Relaxed structures from a DFT study of the aqueous equilibrium [Ti(OH)4(H2O)2] + C8H6O4 ⇌ [Ti(C8H5O4)(OH)3(H2O)2] + H2O; ligand, in any protonation state: phthalate

They can include metastable forms and fragments. Learned potentials proposed many of the starting structures.

A dissolved species (8 C, 10 H, 8 O and 1 Ti atoms, singlet), relaxed in B3LYP-D4 in a continuum of water:
27
pbc="F F F"
Ti -1.955 0.225 0.472
O -0.736 0.936 -0.912
C 0.545 1.114 -0.742
O 1.038 2.206 -0.456
C 1.421 -0.089 -0.975
C 2.284 -0.019 -2.078
C 3.117 -1.091 -2.403
C 3.116 -2.239 -1.606
C 2.287 -2.302 -0.487
C 1.424 -1.244 -0.157
C 0.599 -1.393 1.093
O -0.372 -0.541 1.283
O 0.851 -2.276 1.914
H 2.288 0.883 -2.694
H 3.77 -1.025 -3.277
H 3.768 -3.081 -1.849
H 2.298 -3.186 0.152
O -2.737 -1.007 -0.26
O -2.969 0.138 2.341
O -3.346 1.746 -0.099
O -1.164 2.406 1.601
H -3.909 -0.109 2.345
H -2.872 0.876 2.966
H -4.295 1.535 -0.101
H -3.246 2.598 0.359
H -0.389 2.674 1.073
H -0.818 2.265 2.497

A dissolved species (8 C, 12 H, 9 O and 1 Ti atoms, singlet), relaxed in B3LYP-D4 in a continuum of water:
30
pbc="F F F"
Ti 1.815 1.392 1.581
O 0.632 0.582 0.1
C 0.862 0.204 -1.109
O 1.959 0.334 -1.685
C -0.309 -0.415 -1.812
C -0.279 -0.586 -3.202
C -1.376 -1.126 -3.876
C -2.516 -1.505 -3.161
C -2.557 -1.346 -1.773
C -1.458 -0.805 -1.097
C -1.562 -0.674 0.393
O -0.984 -1.679 1.051
O -2.187 0.209 0.958
H 0.611 -0.279 -3.754
H -1.342 -1.248 -4.961
H -3.377 -1.928 -3.682
H -3.443 -1.651 -1.21
O -0.13 1.238 2.696
O 1.84 -0.804 2.017
O 3.255 1.259 0.495
O 1.299 3.126 1.234
O 2.624 1.531 3.233
H 1.106 -1.289 1.601
H 0.604 3.536 1.774
H 2.233 1.986 3.995
H 3.029 0.954 -0.424
H -1.152 -1.583 2.01
H 1.825 -1.046 2.957
H -0.103 0.647 3.465
H -0.918 0.965 2.183

A dissolved species (8 C, 10 H, 8 O and 1 Ti atoms, singlet), relaxed in B3LYP-D4 in a continuum of water:
27
pbc="F F F"
Ti 2.212 -1.429 1.383
O 0.1 -1.466 0.998
C 0.098 -0.254 0.614
O 1.2 0.369 0.637
C -1.169 0.413 0.199
C -2.199 0.491 1.142
C -3.376 1.184 0.843
C -3.529 1.797 -0.402
C -2.511 1.711 -1.354
C -1.327 1.015 -1.068
C -0.301 0.836 -2.13
O -0.334 1.776 -3.07
O 0.491 -0.096 -2.177
H -2.067 0.024 2.12
H -4.171 1.244 1.588
H -4.449 2.335 -0.641
H -2.645 2.162 -2.337
O 2.508 -3.223 1.562
O 2.115 -1.875 -0.823
O 1.912 -1.007 3.135
O 3.836 -0.653 1.081
H 0.327 1.575 -3.76
H 2.541 -3.84 0.813
H 1.561 -1.269 -1.364
H 2.995 -1.86 -1.232
H 2.241 -0.192 3.546
H 3.943 0.232 0.696

A dissolved species (8 C, 12 H, 9 O and 1 Ti atoms, singlet), relaxed in B3LYP-D4 in a continuum of water:
30
pbc="F F F"
Ti -0.561 2.196 0.994
O -0.893 -1.312 1.508
C 0.367 -1.528 1.447
O 1.137 -1.525 2.426
C 0.939 -1.869 0.087
C 0.904 -3.217 -0.298
C 1.457 -3.629 -1.511
C 2.062 -2.693 -2.357
C 2.105 -1.352 -1.981
C 1.543 -0.92 -0.766
C 1.594 0.547 -0.46
O 0.84 0.96 0.526
O 2.294 1.317 -1.119
H 0.442 -3.95 0.368
H 1.418 -4.683 -1.795
H 2.497 -3.008 -3.308
H 2.568 -0.614 -2.636
O 0.147 3.471 1.722
O -1.845 0.477 -0.299
O -0.554 2.966 -0.958
O -2.538 2.97 1.183
O -1.033 0.997 2.613
H -1.591 -0.33 0.215
H -2.814 0.502 -0.279
H -0.627 3.923 -1.107
H -1.101 2.523 -1.628
H -2.65 3.935 1.191
H -3.26 2.608 0.643
H -1.756 1.22 3.22
H -1.094 0.015 2.36

A dissolved species with 12 outer waters (8 C, 34 H, 20 O and 1 Ti atoms, singlet), relaxed in B3LYP-D4 in a continuum of water:
63
pbc="F F F"
Ti 0.407 -1.589 1.795
O -1.754 -1.305 1.49
C -1.592 -0.092 1.15
O -0.41 0.362 1.163
C -2.749 0.779 0.797
C -3.676 1.07 1.803
C -4.724 1.961 1.555
C -4.848 2.565 0.301
C -3.931 2.27 -0.71
C -2.882 1.37 -0.477
C -1.982 0.972 -1.595
O -1.839 1.874 -2.535
O -1.441 -0.137 -1.635
H -3.562 0.613 2.788
H -5.441 2.186 2.348
H -5.666 3.261 0.105
H -4.043 2.719 -1.698
O 0.282 -3.388 2.017
O 0.22 -1.905 -0.367
O 0.34 -1.03 3.506
O 2.178 -1.148 1.436
H -1.189 1.584 -3.259
H -0.217 -3.995 1.4
H -0.468 -1.372 -0.815
H 1.061 -1.679 -0.846
H 0.499 -0.089 3.792
H 2.5 -1.125 0.508
O -0.05 1.218 -4.326
H -0.115 1.589 -5.22
H -0.103 0.232 -4.412
O -1.146 -4.971 0.376
H -0.636 -5.19 -0.419
H -1.845 -4.341 0.067
O 2.535 -1.013 -1.339
H 2.31 -0.129 -1.739
H 3.105 -1.472 -1.974
O 4.235 2.586 -1.582
H 3.429 2.155 -1.955
H 4.892 1.876 -1.522
O 0.55 2.596 -0.193
H 1.386 2.848 0.27
H 0.177 1.856 0.329
O 3.022 3.193 0.877
H 3.166 2.432 1.485
H 3.534 2.978 0.065
O 1.841 1.419 -2.263
H 1.28 1.422 -3.067
H 1.293 1.839 -1.546
O 3.187 1.05 2.624
H 4.017 0.829 3.072
H 2.869 0.208 2.198
O 0.973 1.515 4.169
H 1.812 1.466 3.648
H 0.414 2.142 3.687
O -3.044 -3.074 -0.242
H -2.913 -2.702 -1.128
H -2.682 -2.393 0.364
O -0.392 -1.422 -3.912
H -0.782 -1.067 -3.085
H 0.431 -1.851 -3.63
O 2.822 -4.556 2.217
H 1.93 -4.144 2.158
H 3.423 -3.852 1.93

A dissolved species with 12 outer waters (8 C, 34 H, 20 O and 1 Ti atoms, singlet), relaxed in B3LYP-D4 in a continuum of water:
63
pbc="F F F"
Ti -0.149 -0.695 1.526
O -2.24 -0.972 1.007
C -2.379 0.227 0.616
O -1.394 1.011 0.761
C -3.653 0.705 0.011
C -4.841 0.536 0.727
C -6.039 1.066 0.236
C -6.05 1.764 -0.973
C -4.868 1.925 -1.701
C -3.664 1.39 -1.224
C -2.44 1.45 -2.08
O -2.314 2.554 -2.779
O -1.631 0.526 -2.144
H -4.821 0.01 1.684
H -6.962 0.935 0.805
H -6.984 2.178 -1.36
H -4.881 2.444 -2.66
O 0.475 -2.363 1.808
O -0.085 -1.091 -0.599
O -0.663 -0.295 3.243
O 1.358 0.342 1.33
H -1.46 2.535 -3.348
H 1.164 -2.836 1.249
H -0.675 -0.562 -1.181
H 0.812 -1.063 -1.038
H -1.086 0.538 3.504
H 1.407 1.099 0.68
O 3.594 -1.131 0.547
H 3.302 -2.063 0.637
H 2.848 -0.611 0.922
O 1.876 -3.714 -2.218
H 1.977 -2.736 -2.265
H 0.944 -3.879 -2.425
O 1.618 2.47 -0.292
H 0.78 2.987 -0.198
H 2.307 2.947 0.235
O -0.852 3.605 0.054
H -1.275 3.815 -0.793
H -1.197 2.715 0.297
O -0.155 2.617 -4.194
H -0.24 2.091 -5.005
H 0.617 2.225 -3.708
O 2.046 -5.883 2.073
H 2.809 -6.105 2.628
H 1.402 -5.442 2.682
O 2.37 -3.658 0.501
H 2.164 -3.824 -0.45
H 2.348 -4.525 0.975
O 1.973 1.596 -2.797
H 2.787 1.966 -3.174
H 1.9 1.99 -1.885
O 2.265 -0.999 -1.872
H 2.243 -0.1 -2.278
H 2.885 -0.953 -1.105
O 2.828 1.607 3.254
H 3.565 1.032 3.51
H 2.281 1.063 2.635
O 0.169 -4.471 3.539
H 0.212 -3.643 3.002
H 0.468 -4.212 4.424
O 3.474 3.551 1.409
H 4.391 3.439 1.116
H 3.343 2.871 2.116

A dissolved species with 12 outer waters (8 C, 36 H, 21 O and 1 Ti atoms, singlet), relaxed in B3LYP-D4 in a continuum of water:
66
pbc="F F F"
Ti 0.676 1.099 -0.498
O -0.544 0.487 -2.023
C -0.407 0.422 -3.3
O 0.665 0.63 -3.899
C -1.663 0.091 -4.051
C -1.723 0.306 -5.434
C -2.899 0.059 -6.143
C -4.032 -0.409 -5.47
C -3.985 -0.634 -4.091
C -2.805 -0.39 -3.379
C -2.811 -0.687 -1.907
O -2.3 -1.85 -1.591
O -3.332 0.064 -1.079
H -0.838 0.685 -5.948
H -2.934 0.237 -7.22
H -4.957 -0.603 -6.018
H -4.865 -1.011 -3.566
O -1.164 0.734 0.577
O 0.779 -1.199 -0.346
O 2.133 1.008 -1.623
O 0.263 2.846 -0.656
O 1.49 1.091 1.197
H -0.052 -1.617 -0.621
H -0.398 3.297 -0.056
H 1.048 1.662 1.87
H 1.854 0.915 -2.57
H -2.38 -2.041 -0.58
H 0.945 -1.499 0.573
H -1.176 0.342 1.484
H -1.975 0.451 0.111
O -0.327 -3.538 2.032
H 0.13 -4.143 1.428
H 0.299 -2.794 2.168
O 1.374 -1.338 2.385
H 1.522 -0.422 2.035
H 2.256 -1.653 2.699
O -2.512 -2.388 0.911
H -2.597 -1.555 1.401
H -1.704 -2.825 1.293
O 4.125 1.505 1.948
H 3.204 1.396 1.614
H 4.068 1.223 2.889
O 3.608 -1.295 -1.26
H 3.17 -0.423 -1.41
H 2.859 -1.855 -0.997
O -1.026 -0.163 3.133
H -1.73 -0.664 3.572
H -0.235 -0.744 3.116
O 3.922 -1.993 3.135
H 4.255 -2.868 3.387
H 4.434 -1.711 2.326
O -1.531 3.916 1.028
H -2.32 3.457 0.66
H -1.226 3.392 1.798
O 5.145 -0.894 1.007
H 4.617 -1.07 0.19
H 4.86 0.01 1.287
O -3.646 2.824 -0.442
H -3.567 1.901 -0.76
H -4.542 2.883 -0.079
O 3.962 0.398 4.529
H 3.085 0.531 4.919
H 3.942 -0.518 4.164
O -0.133 2.455 3.02
H -0.528 1.597 3.292
H 0.175 2.876 3.837

A dissolved species with 12 outer waters (8 C, 36 H, 21 O and 1 Ti atoms, singlet), relaxed in B3LYP-D4 in a continuum of water:
66
pbc="F F F"
Ti 0.669 1.836 -0.251
O -0.393 0.606 -1.527
C -0.482 0.587 -2.807
O 0.19 1.32 -3.562
C -1.454 -0.402 -3.377
C -1.535 -0.562 -4.767
C -2.404 -1.495 -5.331
C -3.2 -2.292 -4.503
C -3.126 -2.148 -3.115
C -2.265 -1.202 -2.547
C -2.303 -1.078 -1.051
O -1.718 -2.057 -0.418
O -2.936 -0.176 -0.487
H -0.9 0.054 -5.405
H -2.456 -1.606 -6.417
H -3.88 -3.029 -4.935
H -3.749 -2.769 -2.467
O -0.894 1.115 1.15
O 1.547 -0.033 0.168
O 1.815 2.195 -1.634
O -0.513 3.258 -0.49
O 1.619 2.434 1.226
H 1.344 -0.842 -0.385
H -0.975 3.601 0.291
H 1.111 2.821 1.97
H 1.364 2.022 -2.506
H -1.867 -2.049 0.624
H 1.705 -0.343 1.078
H -0.613 0.438 1.832
H -1.681 0.749 0.701
O -4.316 -0.549 1.922
H -4.267 0.253 2.465
H -3.896 -0.304 1.07
O 3.938 0.488 -2.151
H 4.61 1.029 -2.591
H 3.211 1.117 -1.928
O 2.375 -1.256 2.732
H 3.009 -0.507 2.667
H 2.696 -1.945 2.107
O -3.012 2.441 -1.646
H -3.061 1.518 -1.331
H -2.131 2.74 -1.335
O -0.308 1.261 5.133
H -1.116 1.257 5.668
H -0.413 2.019 4.509
O -0.442 3.1 3.082
H -0.904 2.554 2.41
H -0.914 3.946 3.109
O -2.102 -2.181 2.074
H -2.933 -1.664 2.201
H -1.403 -1.643 2.527
O 4.809 -0.731 0.16
H 4.523 -0.101 0.856
H 4.528 -0.3 -0.683
O 1.156 -2.293 -1.131
H 0.259 -2.543 -0.849
H 1.786 -2.753 -0.532
O 3.797 1.031 2.137
H 3.042 1.592 1.823
H 4.334 1.596 2.711
O -0.206 -0.561 3.089
H -0.259 0.006 3.898
H 0.738 -0.847 3.003
O 3.228 -2.884 0.635
H 3.764 -3.684 0.738
H 3.865 -2.156 0.394
